Relaxed structures from a DFT study of these cases:
- MoCl5 adsorbed on a full inhibitor layer of pinacolborane (bound by HBpin + H* → BC6H12O2* + H2; 1.7 per nm²) on amorphous Si3N4 with 4.3 NH2 and 4.3 NH per nm²
- the reaction N-H* + MoCl5 → N-MoCl4* + HCl at a full inhibitor layer of pinacolborane (bound by HBpin + H* → BC6H12O2* + H2; 1.7 per nm²) on amorphous Si3N4 with 4.3 NH2 and 4.3 NH per nm²
- the reaction N-[C6H12BO2]* + MoCl5 → N-MoCl4* + [C6H12BO2]Cl at a full inhibitor layer of pinacolborane (bound by HBpin + H* → BC6H12O2* + H2; 1.7 per nm²) on amorphous Si3N4 with 4.3 NH2 and 4.3 NH per nm²
- MoCl5 adsorbed on a full inhibitor layer of pinacolborane (bound by HBpin + H* → BC6H12O2* + H2; 1.7 per nm²), less one molecule per cell, on amorphous Si3N4 with 4.3 NH2 and 4.3 NH per nm²
- the reaction N-H* + MoCl5 → N-MoCl4* + HCl at a full inhibitor layer of pinacolborane (bound by HBpin + H* → BC6H12O2* + H2; 1.7 per nm²), less one molecule per cell, on amorphous Si3N4 with 4.3 NH2 and 4.3 NH per nm²
- the reaction N-[C6H12BO2]* + MoCl5 → N-MoCl4* + [C6H12BO2]Cl at a full inhibitor layer of pinacolborane (bound by HBpin + H* → BC6H12O2* + H2; 1.7 per nm²), less one molecule per cell, on amorphous Si3N4 with 4.3 NH2 and 4.3 NH per nm²

They can include metastable forms and reference structures, such as a clean host or a free molecule. Learned potentials proposed many of the starting structures, and made any amorphous part.

A slab (BC6Cl5H39MoN46O2Si31, net moment 1 μB), relaxed in r2SCAN+rVV10 with the first 39 atoms held:
131
Lattice="10.7284 0 0 0.5929 10.8538 0 0 0 27.5" pbc="T T F"
H 2.188 4.547 6
H 5.754 2.33 6.18
H 10.494 4.261 6.169
H 3.997 7.335 6.398
H 6.981 8.052 6.417
H 3.483 2.948 6.589
H 6.258 10.457 6.727
H 5.228 4.859 6.786
Si 1.007 4.577 6.898
H 1.956 8.568 7.009
H 10.335 1.802 7.178
N 3.734 6.919 7.282
Si 5.192 1.868 7.478
N 3.711 2.662 7.536
N 8.811 6.255 7.483
H 2.967 10.382 7.474
N 5.474 0.144 7.553
H 8.732 0.884 7.605
H 11.187 8.916 7.608
N 0.959 6.191 7.706
Si 7.428 7.49 7.714
N 8.138 0.096 7.828
Si 4.791 5.75 7.882
Si 2.231 7.385 7.867
N 10.335 8.554 8.019
N 1.193 3.546 8.275
Si 10.277 6.88 8.401
N 3.258 10.443 8.433
Si 10.619 2.415 8.501
N 6.178 6.616 8.522
Si 6.697 0.455 8.707
N 6.376 2.136 8.839
Si 2.889 3.427 8.774
Si 9.291 9.658 8.783
Si 8.696 4.95 8.914
N 7.897 8.588 8.904
N 9.094 3.269 8.985
N 3.942 4.813 9.137
N 2.371 7.853 9.543
Si 2.273 0.801 9.616
N 0.551 1.143 9.561
Si 3.48 9.252 9.624
Si 7.492 3.03 9.839
N 9.791 5.971 9.784
N 7.265 4.741 9.877
N 3.091 2.269 10.003
N 4.985 8.626 9.993
Si 6.65 8.917 10.05
Si 6.429 6.201 10.226
N 7.107 10.532 10.348
N 9.648 10.527 10.308
Si 3.904 5.105 10.816
N 3.461 10.556 10.8
Si 10.527 0.275 10.896
Si 1.963 7.063 11.109
N 7.042 7.589 11.104
N 5.005 6.29 11.237
N 2.285 5.343 11.265
Si 10.027 5.745 11.443
N 7.763 2.471 11.465
Si 8.437 10.328 11.512
Si 3.64 2.463 11.64
N 4.631 3.816 11.641
Si 4.7 7.947 11.626
N 0.979 9.681 11.58
N 10.522 4.116 11.792
N 11.107 7.053 11.754
N 3.034 8.002 12.134
N 4.75 1.284 12.218
N 10.473 1.359 12.266
Si 9.44 2.785 12.281
Si 4.399 10.711 12.271
Si 1.44 4.267 12.41
Si 10.645 8.578 12.405
N 8.972 8.86 12.36
Si 6.454 1.731 12.532
H 4.899 4.187 12.542
N 8.693 6.002 12.484
N 2.215 2.705 12.588
Si 7.927 7.509 12.559
N 5.274 9.279 12.578
Si 2.149 9.38 12.828
N 7.392 0.37 12.893
Si 1.256 1.407 13.254
H 8.663 5.394 13.295
N 2.944 10.846 13.274
H 5.777 9.119 13.446
H 7.985 10.736 13.777
N 9.029 3.236 13.9
N 0.876 8.797 13.85
N 6.277 2.722 14.012
H 5.405 3.244 14.018
N 1.484 4.929 13.976
N 7.074 7.654 14.048
H 7.062 3.385 14.063
H 9.819 3.697 14.347
H 0.951 5.731 14.281
H 6.53 6.863 14.369
H 8.768 2.475 14.523
H 1.689 4.296 14.735
H 7.633 7.996 14.821
N 0.775 1.752 14.853
H 10.648 1.325 15.184
B 0.835 8.249 15.153
Cl 5.048 0.161 15.394
O 10.716 7.21 15.498
H 1.5 1.631 15.55
Cl 3.914 3.161 16.013
H 2.637 6.228 16.137
Cl 8.096 0.95 16.205
Mo 6 2.07 16.233
O 1.623 8.676 16.19
Cl 7.04 4.117 16.535
H 0.76 4.985 16.773
C 10.82 7.045 16.946
H 9.742 5.19 16.976
C 2.656 6.732 17.105
H 3.583 7.306 17.169
H 8.721 7.393 17.161
C 10.72 5.57 17.277
C 1.487 7.697 17.257
H 9.694 8.87 17.299
C 9.652 7.809 17.552
H 2.663 5.975 17.891
Cl 5.711 1.674 18.441
H 10.823 5.415 18.353
H 9.631 7.709 18.638
C 1.56 8.418 18.587
H 0.833 9.227 18.643
H 2.555 8.844 18.714
H 1.38 7.723 19.41

A slab (BC6H39N46O2Si31), relaxed in r2SCAN+rVV10 with the first 39 atoms held:
125
Lattice="10.7284 0 0 0.5929 10.8538 0 0 0 27.5" pbc="T T F"
H 2.188 4.547 6
H 5.754 2.33 6.18
H 10.494 4.261 6.169
H 3.997 7.335 6.398
H 6.981 8.052 6.417
H 3.483 2.948 6.589
H 6.258 10.457 6.727
H 5.228 4.859 6.786
Si 1.007 4.577 6.898
H 1.956 8.568 7.009
H 10.335 1.802 7.178
N 3.734 6.919 7.282
Si 5.192 1.868 7.478
N 3.711 2.662 7.536
N 8.811 6.255 7.483
H 2.967 10.382 7.474
N 5.474 0.144 7.553
H 8.732 0.884 7.605
H 11.187 8.916 7.608
N 0.959 6.191 7.706
Si 7.428 7.49 7.714
N 8.138 0.096 7.828
Si 4.791 5.75 7.882
Si 2.231 7.385 7.867
N 10.335 8.554 8.019
N 1.193 3.546 8.275
Si 10.277 6.88 8.401
N 3.258 10.443 8.433
Si 10.619 2.415 8.501
N 6.178 6.616 8.522
Si 6.697 0.455 8.707
N 6.376 2.136 8.839
Si 2.889 3.427 8.774
Si 9.291 9.658 8.783
Si 8.696 4.95 8.914
N 7.897 8.588 8.904
N 9.094 3.269 8.985
N 3.942 4.813 9.137
N 2.371 7.853 9.543
Si 2.267 0.796 9.618
N 0.545 1.14 9.558
Si 3.487 9.261 9.63
Si 7.497 3.029 9.839
N 9.796 5.965 9.784
N 7.273 4.739 9.89
N 3.073 2.266 10.007
N 4.979 8.622 9.999
Si 6.637 8.917 10.04
Si 6.423 6.198 10.218
N 7.099 10.533 10.341
N 9.646 10.534 10.308
Si 3.915 5.09 10.824
N 3.436 10.56 10.808
Si 10.529 0.272 10.889
Si 1.967 7.059 11.093
N 7.024 7.592 11.106
N 5.009 6.277 11.247
N 2.289 5.336 11.266
Si 10.033 5.745 11.443
N 7.788 2.46 11.463
Si 8.424 10.352 11.501
Si 3.641 2.445 11.639
N 4.621 3.789 11.61
Si 4.707 7.939 11.617
N 0.979 9.679 11.583
N 11.111 7.056 11.74
N 10.526 4.115 11.808
N 3.033 7.984 12.141
N 4.737 1.269 12.259
N 10.475 1.355 12.264
Si 9.437 2.78 12.275
N 8.962 8.872 12.335
Si 4.38 10.699 12.269
Si 1.448 4.257 12.398
Si 10.629 8.583 12.369
Si 6.451 1.775 12.549
H 5.095 4.021 12.477
N 8.713 6.023 12.495
Si 7.925 7.519 12.543
N 2.211 2.691 12.611
N 5.259 9.27 12.596
Si 2.147 9.356 12.83
N 7.386 0.389 12.901
Si 1.253 1.376 13.244
H 8.64 5.371 13.268
N 2.939 10.817 13.318
H 5.798 9.121 13.444
H 7.842 10.653 13.711
N 6.214 2.876 13.835
N 0.85 8.758 13.843
N 9.056 3.238 13.911
N 1.427 4.957 13.976
H 1.512 5.962 14.055
N 7.11 7.707 14.063
H 6.958 3.465 14.177
H 9.885 3.611 14.37
H 6.484 6.968 14.358
H 8.674 2.502 14.493
H 5.424 2.78 14.45
H 1.984 4.488 14.675
H 7.79 7.885 14.797
N 0.762 1.672 14.87
H 10.561 1.352 15.101
B 0.521 8.424 15.161
H 1.408 1.289 15.548
O 9.935 8.167 15.559
H 9.122 5.789 16.192
H 10.882 5.753 16.19
O 1.41 8.306 16.214
C 10.01 6.094 16.75
C 9.999 7.61 16.895
H 7.88 7.59 17.254
H 10.664 10.242 17.296
C 0.625 8.191 17.423
H 8.646 9.137 17.631
H 9.994 5.598 17.723
C 8.774 8.057 17.672
H 1.609 6.338 17.939
C 11.207 9.599 17.991
H 1.474 10.02 18.137
C 1.363 7.294 18.396
H 2.293 7.777 18.703
H 8.85 7.751 18.717
H 10.685 9.598 18.949
H 0.761 7.114 19.29

A slab (BC6H39N46O2Si31), relaxed in r2SCAN+rVV10 with the first 39 atoms held:
125
Lattice="10.7284 0 0 0.5929 10.8538 0 0 0 27.5" pbc="T T F"
H 2.188 4.547 6
H 5.754 2.33 6.18
H 10.494 4.261 6.169
H 3.997 7.335 6.398
H 6.981 8.052 6.417
H 3.483 2.948 6.589
H 6.258 10.457 6.727
H 5.228 4.859 6.786
Si 1.007 4.577 6.898
H 1.956 8.568 7.009
H 10.335 1.802 7.178
N 3.734 6.919 7.282
Si 5.192 1.868 7.478
N 3.711 2.662 7.536
N 8.811 6.255 7.483
H 2.967 10.382 7.474
N 5.474 0.144 7.553
H 8.732 0.884 7.605
H 11.187 8.916 7.608
N 0.959 6.191 7.706
Si 7.428 7.49 7.714
N 8.138 0.096 7.828
Si 4.791 5.75 7.882
Si 2.231 7.385 7.867
N 10.335 8.554 8.019
N 1.193 3.546 8.275
Si 10.277 6.88 8.401
N 3.258 10.443 8.433
Si 10.619 2.415 8.501
N 6.178 6.616 8.522
Si 6.697 0.455 8.707
N 6.376 2.136 8.839
Si 2.889 3.427 8.774
Si 9.291 9.658 8.783
Si 8.696 4.95 8.914
N 7.897 8.588 8.904
N 9.094 3.269 8.985
N 3.942 4.813 9.137
N 2.371 7.853 9.543
Si 2.27 0.797 9.617
N 0.549 1.14 9.553
Si 3.484 9.262 9.632
Si 7.498 3.028 9.84
N 9.792 5.969 9.783
N 7.276 4.741 9.896
N 3.082 2.263 10.001
N 4.978 8.625 10
Si 6.636 8.92 10.039
Si 6.421 6.2 10.218
N 7.1 10.534 10.341
N 9.651 10.541 10.304
Si 3.922 5.084 10.826
N 3.432 10.562 10.813
Si 10.539 0.269 10.886
Si 1.971 7.055 11.096
N 7.016 7.597 11.113
N 5.008 6.277 11.247
N 2.298 5.331 11.283
Si 10.026 5.747 11.439
N 7.791 2.454 11.461
Si 8.43 10.355 11.495
Si 3.65 2.447 11.633
N 4.64 3.784 11.605
Si 4.71 7.939 11.618
N 0.98 9.666 11.567
N 11.112 7.049 11.74
N 10.508 4.116 11.797
N 3.034 7.982 12.141
N 4.735 1.267 12.264
N 10.498 1.35 12.262
Si 9.444 2.757 12.274
N 8.967 8.871 12.323
Si 4.373 10.7 12.279
Si 1.426 4.242 12.379
Si 10.63 8.576 12.363
H 5.111 4.007 12.478
N 8.724 6.038 12.512
Si 7.924 7.531 12.547
Si 6.455 1.77 12.554
N 2.214 2.703 12.587
N 5.249 9.27 12.603
Si 2.143 9.353 12.82
N 7.391 0.382 12.897
H 8.564 5.349 13.236
Si 1.274 1.388 13.265
N 2.923 10.81 13.324
H 5.813 9.13 13.437
H 7.897 10.659 13.722
N 6.227 2.888 13.832
N 0.847 8.754 13.843
N 9.086 3.184 13.925
N 1.307 4.86 14.004
H 0.975 5.817 14.072
N 7.123 7.733 14.072
H 7.053 3.332 14.217
H 9.859 3.722 14.31
H 6.518 6.987 14.392
H 8.945 2.38 14.528
H 5.509 2.691 14.512
H 2.169 4.794 14.532
H 7.805 7.947 14.796
N 0.841 1.634 14.911
H 0.793 2.586 15.248
B 11.153 8.964 15.16
H 1.365 1.048 15.547
O 9.837 8.742 15.582
H 9.389 0.505 15.991
H 8.3 10.789 16.047
O 1.223 9.424 16.195
C 9.244 10.825 16.596
C 9.707 9.398 16.868
H 7.693 8.764 17.25
H 0.474 7.172 17.418
C 11.171 9.338 17.41
H 8.483 0.524 17.523
C 8.683 8.65 17.698
H 0.145 0.589 17.799
H 8.916 7.587 17.754
C 0.769 8.001 18.064
H 1.846 7.944 18.225
C 0.832 10.489 18.316
H 1.87 10.368 18.63
H 8.639 9.055 18.712
H 10.995 7.891 19.027
H 10.934 10.509 19.211

A slab (BC6Cl5H39MoN46O2Si31, net moment 1 μB), relaxed in r2SCAN+rVV10 with the first 39 atoms held:
131
Lattice="10.7284 0 0 0.5929 10.8538 0 0 0 27.5" pbc="T T F"
H 2.188 4.547 6
H 5.754 2.33 6.18
H 10.494 4.261 6.169
H 3.997 7.335 6.398
H 6.981 8.052 6.417
H 3.483 2.948 6.589
H 6.258 10.457 6.727
H 5.228 4.859 6.786
Si 1.007 4.577 6.898
H 1.956 8.568 7.009
H 10.335 1.802 7.178
N 3.734 6.919 7.282
Si 5.192 1.868 7.478
N 3.711 2.662 7.536
N 8.811 6.255 7.483
H 2.967 10.382 7.474
N 5.474 0.144 7.553
H 8.732 0.884 7.605
H 11.187 8.916 7.608
N 0.959 6.191 7.706
Si 7.428 7.49 7.714
N 8.138 0.096 7.828
Si 4.791 5.75 7.882
Si 2.231 7.385 7.867
N 10.335 8.554 8.019
N 1.193 3.546 8.275
Si 10.277 6.88 8.401
N 3.258 10.443 8.433
Si 10.619 2.415 8.501
N 6.178 6.616 8.522
Si 6.697 0.455 8.707
N 6.376 2.136 8.839
Si 2.889 3.427 8.774
Si 9.291 9.658 8.783
Si 8.696 4.95 8.914
N 7.897 8.588 8.904
N 9.094 3.269 8.985
N 3.942 4.813 9.137
N 2.371 7.853 9.543
Si 2.278 0.796 9.613
N 0.562 1.152 9.554
Si 3.487 9.264 9.639
Si 7.493 3.03 9.836
N 9.797 5.963 9.797
N 7.275 4.745 9.893
N 3.105 2.256 9.982
N 4.979 8.632 10.012
Si 6.636 8.921 10.044
Si 6.42 6.206 10.223
N 7.106 10.536 10.333
N 9.655 10.564 10.284
Si 3.93 5.089 10.823
N 3.433 10.569 10.818
Si 10.545 0.264 10.87
Si 1.971 7.077 11.107
N 7.013 7.601 11.123
N 4.998 6.29 11.228
N 2.305 5.342 11.302
N 7.789 2.448 11.446
Si 10.012 5.763 11.464
Si 8.439 10.37 11.48
Si 3.687 2.435 11.598
N 4.659 3.785 11.59
Si 4.707 7.946 11.641
N 0.99 9.666 11.55
N 0.392 7.044 11.774
N 10.502 4.127 11.879
N 3.025 8.007 12.143
N 4.745 1.258 12.246
N 10.498 1.349 12.248
Si 9.409 2.742 12.294
Si 1.455 4.217 12.334
N 8.987 8.887 12.263
Si 4.373 10.704 12.289
Si 10.635 8.591 12.363
N 2.227 2.688 12.517
H 5.038 4.043 12.495
N 8.686 6.044 12.521
Si 6.457 1.769 12.551
Si 7.93 7.571 12.556
N 5.231 9.274 12.633
Si 2.13 9.375 12.837
N 7.395 0.383 12.884
Si 1.281 1.412 13.192
N 2.904 10.85 13.33
H 8.831 5.626 13.434
H 5.866 9.156 13.422
H 7.906 10.667 13.715
N 6.238 2.818 13.871
N 0.823 8.813 13.851
N 9.056 2.963 13.953
H 6.767 3.662 14.011
N 1.465 4.82 14.022
H 1.015 5.739 14.075
N 7.234 7.902 14.088
H 5.345 2.852 14.341
H 8.29 2.467 14.386
H 9.243 3.833 14.441
Cl 4.804 5.808 14.402
H 6.611 7.237 14.528
H 7.978 8.168 14.732
N 0.778 1.963 14.827
H 10.48 2.117 14.782
B 11.04 9.087 15.14
H 0.973 1.231 15.515
H 4.011 5.782 15.485
O 9.74 8.749 15.495
Cl 3.513 2.669 15.723
Mo 1.562 3.897 15.682
H 8.813 0.497 15.899
Cl 10.159 5.196 15.935
H 7.847 10.504 15.954
O 0.976 9.745 16.156
C 8.773 10.696 16.502
Cl 2.677 5.648 16.835
C 9.468 9.369 16.784
H 7.574 8.414 17.131
H 7.918 0.363 17.423
H 0.532 7.402 17.407
C 10.905 9.542 17.367
H 8.968 7.442 17.629
C 8.566 8.453 17.586
Cl 0.834 3.083 17.729
H 10.213 0.812 17.783
C 0.691 8.278 18.035
H 1.761 8.383 18.212
C 11.074 10.735 18.276
H 8.447 8.832 18.603
H 1.384 10.809 18.6
H 10.925 8.112 18.993
H 10.45 10.623 19.166

A slab (BC6Cl4H38MoN46O2Si31, net moment 1 μB), relaxed in r2SCAN+rVV10 with the first 39 atoms held:
129
Lattice="10.7284 0 0 0.5929 10.8538 0 0 0 27.5" pbc="T T F"
H 2.188 4.547 6
H 5.754 2.33 6.18
H 10.494 4.261 6.169
H 3.997 7.335 6.398
H 6.981 8.052 6.417
H 3.483 2.948 6.589
H 6.258 10.457 6.727
H 5.228 4.859 6.786
Si 1.007 4.577 6.898
H 1.956 8.568 7.009
H 10.335 1.802 7.178
N 3.734 6.919 7.282
Si 5.192 1.868 7.478
N 3.711 2.662 7.536
N 8.811 6.255 7.483
H 2.967 10.382 7.474
N 5.474 0.144 7.553
H 8.732 0.884 7.605
H 11.187 8.916 7.608
N 0.959 6.191 7.706
Si 7.428 7.49 7.714
N 8.138 0.096 7.828
Si 4.791 5.75 7.882
Si 2.231 7.385 7.867
N 10.335 8.554 8.019
N 1.193 3.546 8.275
Si 10.277 6.88 8.401
N 3.258 10.443 8.433
Si 10.619 2.415 8.501
N 6.178 6.616 8.522
Si 6.697 0.455 8.707
N 6.376 2.136 8.839
Si 2.889 3.427 8.774
Si 9.291 9.658 8.783
Si 8.696 4.95 8.914
N 7.897 8.588 8.904
N 9.094 3.269 8.985
N 3.942 4.813 9.137
N 2.371 7.853 9.543
Si 2.271 0.794 9.614
N 0.553 1.151 9.567
Si 3.484 9.265 9.637
Si 7.496 3.028 9.838
N 9.8 5.961 9.794
N 7.273 4.742 9.892
N 3.12 2.242 9.961
N 4.975 8.63 10.015
Si 6.636 8.916 10.043
Si 6.419 6.201 10.223
N 7.103 10.532 10.338
N 9.652 10.542 10.301
Si 3.925 5.095 10.822
N 3.422 10.564 10.822
Si 10.539 0.26 10.889
Si 1.958 7.077 11.103
N 7.026 7.591 11.107
N 2.292 5.342 11.272
N 5 6.29 11.252
N 7.793 2.442 11.446
Si 10.013 5.752 11.46
Si 8.429 10.358 11.495
Si 3.695 2.429 11.576
N 4.648 3.788 11.578
Si 4.69 7.949 11.637
N 0.976 9.659 11.575
N 11.11 7.043 11.773
N 10.496 4.114 11.863
N 4.747 1.257 12.243
N 3.014 7.994 12.161
N 10.49 1.341 12.275
Si 9.412 2.741 12.302
Si 1.451 4.198 12.296
N 8.96 8.877 12.314
Si 4.365 10.708 12.291
N 2.219 2.666 12.449
Si 10.619 8.58 12.387
H 5.103 3.998 12.462
N 8.684 6.023 12.508
Si 6.458 1.772 12.551
Si 7.912 7.538 12.553
N 5.231 9.275 12.624
N 7.396 0.389 12.895
Si 2.116 9.372 12.86
Si 1.29 1.43 13.199
N 2.9 10.848 13.341
H 8.799 5.568 13.406
H 5.795 9.129 13.459
H 7.908 10.674 13.726
N 6.206 2.886 13.805
N 1.589 4.792 13.949
N 0.814 8.791 13.873
N 9.054 3.009 13.951
H 1.508 5.815 13.998
H 6.884 3.572 14.086
N 7.125 7.746 14.072
H 5.373 2.866 14.376
H 6.525 7.008 14.421
H 8.408 2.424 14.458
H 9.326 3.831 14.477
N 0.894 2.084 14.819
H 7.811 7.986 14.785
H 10.6 2.162 14.879
B 11.013 9.054 15.159
H 1.208 1.428 15.534
O 9.694 8.751 15.485
Mo 1.623 4.157 15.745
H 8.821 0.498 15.818
Cl 3.653 2.99 15.784
H 7.826 10.558 15.885
Cl 10.185 5.258 15.984
O 0.948 9.68 16.191
C 8.754 10.737 16.434
Cl 2.649 6.014 16.577
C 9.408 9.399 16.756
H 7.479 8.504 17.077
H 7.908 0.438 17.338
C 10.833 9.552 17.378
H 11.122 7.406 17.535
H 8.834 7.504 17.627
C 8.462 8.524 17.554
H 10.215 0.841 17.69
Cl 1.004 3.071 17.703
C 0.554 8.307 18.126
C 11.014 10.78 18.239
H 1.619 8.391 18.34
H 8.329 8.925 18.56
H 1.314 10.827 18.6
H 10.748 8.206 19.072
H 10.352 10.739 19.106

A slab (BC6H39N46O2Si31), relaxed in r2SCAN+rVV10 with the first 39 atoms held:
125
Lattice="10.7284 0 0 0.5929 10.8538 0 0 0 27.5" pbc="T T F"
H 2.188 4.547 6
H 5.754 2.33 6.18
H 10.494 4.261 6.169
H 3.997 7.335 6.398
H 6.981 8.052 6.417
H 3.483 2.948 6.589
H 6.258 10.457 6.727
H 5.228 4.859 6.786
Si 1.007 4.577 6.898
H 1.956 8.568 7.009
H 10.335 1.802 7.178
N 3.734 6.919 7.282
Si 5.192 1.868 7.478
N 3.711 2.662 7.536
N 8.811 6.255 7.483
H 2.967 10.382 7.474
N 5.474 0.144 7.553
H 8.732 0.884 7.605
H 11.187 8.916 7.608
N 0.959 6.191 7.706
Si 7.428 7.49 7.714
N 8.138 0.096 7.828
Si 4.791 5.75 7.882
Si 2.231 7.385 7.867
N 10.335 8.554 8.019
N 1.193 3.546 8.275
Si 10.277 6.88 8.401
N 3.258 10.443 8.433
Si 10.619 2.415 8.501
N 6.178 6.616 8.522
Si 6.697 0.455 8.707
N 6.376 2.136 8.839
Si 2.889 3.427 8.774
Si 9.291 9.658 8.783
Si 8.696 4.95 8.914
N 7.897 8.588 8.904
N 9.094 3.269 8.985
N 3.942 4.813 9.137
N 2.371 7.853 9.543
Si 2.267 0.796 9.617
N 0.545 1.143 9.561
Si 3.485 9.261 9.63
Si 7.497 3.029 9.84
N 9.801 5.956 9.787
N 7.273 4.74 9.892
N 3.081 2.261 9.998
N 4.977 8.624 10.004
Si 6.636 8.916 10.04
Si 6.422 6.199 10.219
N 7.097 10.532 10.34
N 9.644 10.54 10.307
Si 3.919 5.094 10.823
N 3.429 10.559 10.81
Si 10.53 0.27 10.889
Si 1.967 7.064 11.092
N 7.029 7.591 11.105
N 5.009 6.282 11.25
N 2.294 5.345 11.267
N 7.787 2.458 11.463
Si 10.036 5.736 11.45
Si 8.422 10.353 11.498
Si 3.653 2.45 11.624
N 4.64 3.79 11.595
Si 4.698 7.942 11.622
N 0.974 9.668 11.566
N 11.11 7.054 11.735
N 10.53 4.11 11.845
N 3.025 7.992 12.144
N 4.734 1.267 12.25
N 10.485 1.342 12.278
Si 9.434 2.767 12.288
N 8.962 8.873 12.336
Si 4.374 10.702 12.271
Si 1.471 4.276 12.409
Si 10.626 8.573 12.36
Si 6.445 1.774 12.549
H 5.081 4.03 12.476
N 8.72 6.025 12.507
Si 7.924 7.518 12.543
N 2.225 2.706 12.582
N 5.252 9.272 12.602
Si 2.138 9.371 12.82
N 7.381 0.386 12.897
Si 1.274 1.412 13.228
H 8.634 5.365 13.272
N 2.924 10.828 13.314
H 5.798 9.128 13.446
H 7.836 10.651 13.706
N 0.84 8.773 13.846
N 6.194 2.849 13.853
N 9.004 3.165 13.926
N 1.616 5.024 13.951
H 1.377 6.006 14.027
N 7.104 7.703 14.063
H 6.905 3.474 14.198
H 6.463 6.967 14.335
H 8.533 2.4 14.399
H 5.352 2.802 14.403
H 9.862 3.318 14.451
N 0.834 1.876 14.841
H 1.282 4.508 14.753
H 7.793 7.83 14.801
B 11.086 8.999 15.138
H 0.293 1.154 15.309
H 1.673 1.99 15.402
O 9.849 8.525 15.589
H 8.711 0.257 15.78
H 7.831 10.145 15.947
O 0.997 9.748 16.12
C 8.743 10.461 16.457
C 9.554 9.222 16.823
H 7.864 0.182 17.34
H 7.761 8.136 17.289
C 10.985 9.568 17.349
H 0.829 7.485 17.521
H 10.145 0.854 17.591
C 8.748 8.309 17.724
H 9.24 7.346 17.853
C 0.902 8.409 18.098
H 1.958 8.635 18.246
C 11.077 10.844 18.161
H 0.793 0.16 18.453
H 8.604 8.766 18.706
H 11.167 8.251 19.073
H 10.475 10.769 19.07

A slab (BC6Cl5H39MoN46O2Si31, net moment 1 μB), relaxed in r2SCAN+rVV10 with the first 39 atoms held:
131
Lattice="10.7284 0 0 0.5929 10.8538 0 0 0 27.5" pbc="T T F"
H 2.188 4.547 6
H 5.754 2.33 6.18
H 10.494 4.261 6.169
H 3.997 7.335 6.398
H 6.981 8.052 6.417
H 3.483 2.948 6.589
H 6.258 10.457 6.727
H 5.228 4.859 6.786
Si 1.007 4.577 6.898
H 1.956 8.568 7.009
H 10.335 1.802 7.178
N 3.734 6.919 7.282
Si 5.192 1.868 7.478
N 3.711 2.662 7.536
N 8.811 6.255 7.483
H 2.967 10.382 7.474
N 5.474 0.144 7.553
H 8.732 0.884 7.605
H 11.187 8.916 7.608
N 0.959 6.191 7.706
Si 7.428 7.49 7.714
N 8.138 0.096 7.828
Si 4.791 5.75 7.882
Si 2.231 7.385 7.867
N 10.335 8.554 8.019
N 1.193 3.546 8.275
Si 10.277 6.88 8.401
N 3.258 10.443 8.433
Si 10.619 2.415 8.501
N 6.178 6.616 8.522
Si 6.697 0.455 8.707
N 6.376 2.136 8.839
Si 2.889 3.427 8.774
Si 9.291 9.658 8.783
Si 8.696 4.95 8.914
N 7.897 8.588 8.904
N 9.094 3.269 8.985
N 3.942 4.813 9.137
N 2.371 7.853 9.543
Si 2.25 0.794 9.62
N 0.527 1.132 9.573
Si 3.486 9.262 9.633
Si 7.497 3.032 9.843
N 9.803 5.946 9.782
N 7.274 4.744 9.885
N 3.06 2.263 10.005
N 4.985 8.638 9.987
Si 6.642 8.93 10.038
Si 6.437 6.208 10.22
N 7.113 10.538 10.347
N 9.657 10.484 10.335
Si 3.937 5.095 10.824
N 3.397 10.555 10.818
Si 10.513 0.282 10.929
Si 1.97 7.059 11.073
N 7.03 7.615 11.113
N 5.022 6.288 11.239
N 2.313 5.351 11.283
Si 10.006 5.75 11.449
N 7.79 2.469 11.461
Si 8.423 10.324 11.532
Si 3.643 2.462 11.631
N 4.639 3.792 11.597
Si 4.729 7.95 11.604
N 11.096 7.064 11.676
N 0.925 9.711 11.735
N 10.523 4.149 11.904
N 3.042 8.005 12.072
N 4.72 1.273 12.245
N 10.478 1.38 12.286
Si 9.416 2.786 12.321
Si 4.363 10.712 12.275
Si 1.454 4.306 12.404
Si 10.628 8.523 12.41
N 8.971 8.854 12.427
Si 6.441 1.782 12.543
H 5.108 3.984 12.483
N 8.675 6.016 12.481
N 2.223 2.74 12.609
Si 7.891 7.514 12.585
N 5.239 9.287 12.589
Si 2.191 9.332 12.825
N 7.348 0.376 12.892
Si 1.26 1.432 13.259
H 8.656 5.408 13.294
N 2.906 10.827 13.328
H 5.763 9.125 13.447
N 6.19 2.936 13.778
H 7.976 10.753 13.782
N 8.982 3.194 13.943
N 1.003 8.422 13.872
N 1.545 5.175 13.976
N 6.98 7.673 14.03
H 6.993 3.472 14.085
H 2.534 5.177 14.237
H 6.271 6.985 14.253
H 8.573 2.442 14.49
H 9.788 3.514 14.469
H 5.62 2.665 14.567
H 1.117 4.594 14.698
N 0.797 1.933 14.833
H 7.533 7.857 14.859
Cl 3.654 7.385 15.146
H 4.528 0.373 15.269
H 10.771 1.437 15.291
Mo 1.301 7.335 15.359
H 1.556 2.053 15.492
Cl 9.743 6.885 15.591
H 3.92 2.499 15.838
H 4.604 9.711 16.028
H 2.994 0.281 16.148
C 4.622 10.794 16.141
Cl 8.492 0.164 16.183
O 6.382 1.844 16.709
B 6.887 0.585 16.789
C 4.132 2.755 16.878
H 4.501 3.781 16.917
Cl 1.624 5.535 16.933
Cl 1.343 8.944 16.985
O 6.668 10.506 17.334
C 4.753 0.297 17.424
H 3.193 2.727 17.435
C 5.136 1.81 17.503
H 4.396 9.549 18.475
C 4.619 10.604 18.631
H 3.078 0.274 18.765
H 5.975 3.251 18.842
C 5.509 2.267 18.903
H 6.216 1.578 19.367
H 4.626 2.341 19.538
H 5.212 10.708 19.538
